Relaxed surfaces of ThZrSn (I4/mmm)

Miller indices refer to the conventional cell with roughly a = 4.4 Å, c = 17.0 Å. A slab's termination, or an adsorbate's site, needn't be the most stable one. Unless it was free, the lattice is the bulk crystal's, which may come from another functional.

A (001) slab (2 Sn, 2 Th and 2 Zr atoms), relaxed in RPBE:
6
Lattice="4.4179 0 0 0 4.4179 0 0 0 21.7891" pbc="T T F"
Th 0 0 8.045
Sn 2.209 2.209 8.699
Zr 2.209 0 10.895
Zr 0 2.209 10.895
Sn 2.209 2.209 13.09
Th 0 0 13.744

A (001) slab with N added as an adsorbate (1 N, 4 Sn, 4 Th and 4 Zr atoms), relaxed in RPBE with the first 8 atoms held:
13
Lattice="4.4179 4.4179 0 -4.4179 4.4179 0 0 0 21.7891" pbc="T T F"
Th 0 0 6.795
Th 0 4.418 6.795
Sn -2.209 2.209 7.449
Sn 2.209 2.209 7.449
Zr 0 2.209 9.645
Zr -2.209 4.418 9.645
Zr 2.209 4.418 9.645
Zr 0 6.627 9.645
Sn 2.209 2.399 11.816
Sn 2.209 6.437 11.816
Th -4.035 4.418 12.976
Th -0.382 4.418 12.977
N -2.209 4.418 14.035

A (001) slab with N added as an adsorbate (1 N, 4 Sn, 4 Th and 4 Zr atoms), relaxed in RPBE with the first 8 atoms held:
13
Lattice="4.4179 4.4179 0 -4.4179 4.4179 0 0 0 21.7891" pbc="T T F"
Th 0 0 6.795
Th 0 4.418 6.795
Sn -2.209 2.209 7.449
Sn 2.209 2.209 7.449
Zr 0 2.209 9.645
Zr -2.209 4.418 9.645
Zr 2.209 4.418 9.645
Zr 0 6.627 9.645
Sn 2.039 6.627 11.772
Sn -2.069 6.627 11.857
Th -0.068 0.296 12.748
Th -0.068 4.122 12.748
N -0.757 2.209 13.551

A (001) slab (4 Sn, 4 Th and 4 Zr atoms), relaxed in RPBE with the first 8 atoms held:
12
Lattice="4.4179 4.4179 0 -4.4179 4.4179 0 0 0 21.7891" pbc="T T F"
Th 0 0 6.795
Th 0 4.418 6.795
Sn -2.209 2.209 7.449
Sn 2.209 2.209 7.449
Zr 0 2.209 9.645
Zr -2.209 4.418 9.645
Zr 2.209 4.418 9.645
Zr 0 6.627 9.645
Sn -2.209 2.209 11.837
Sn 2.209 2.209 11.837
Th -0.001 0 12.495
Th 0.001 4.418 12.495
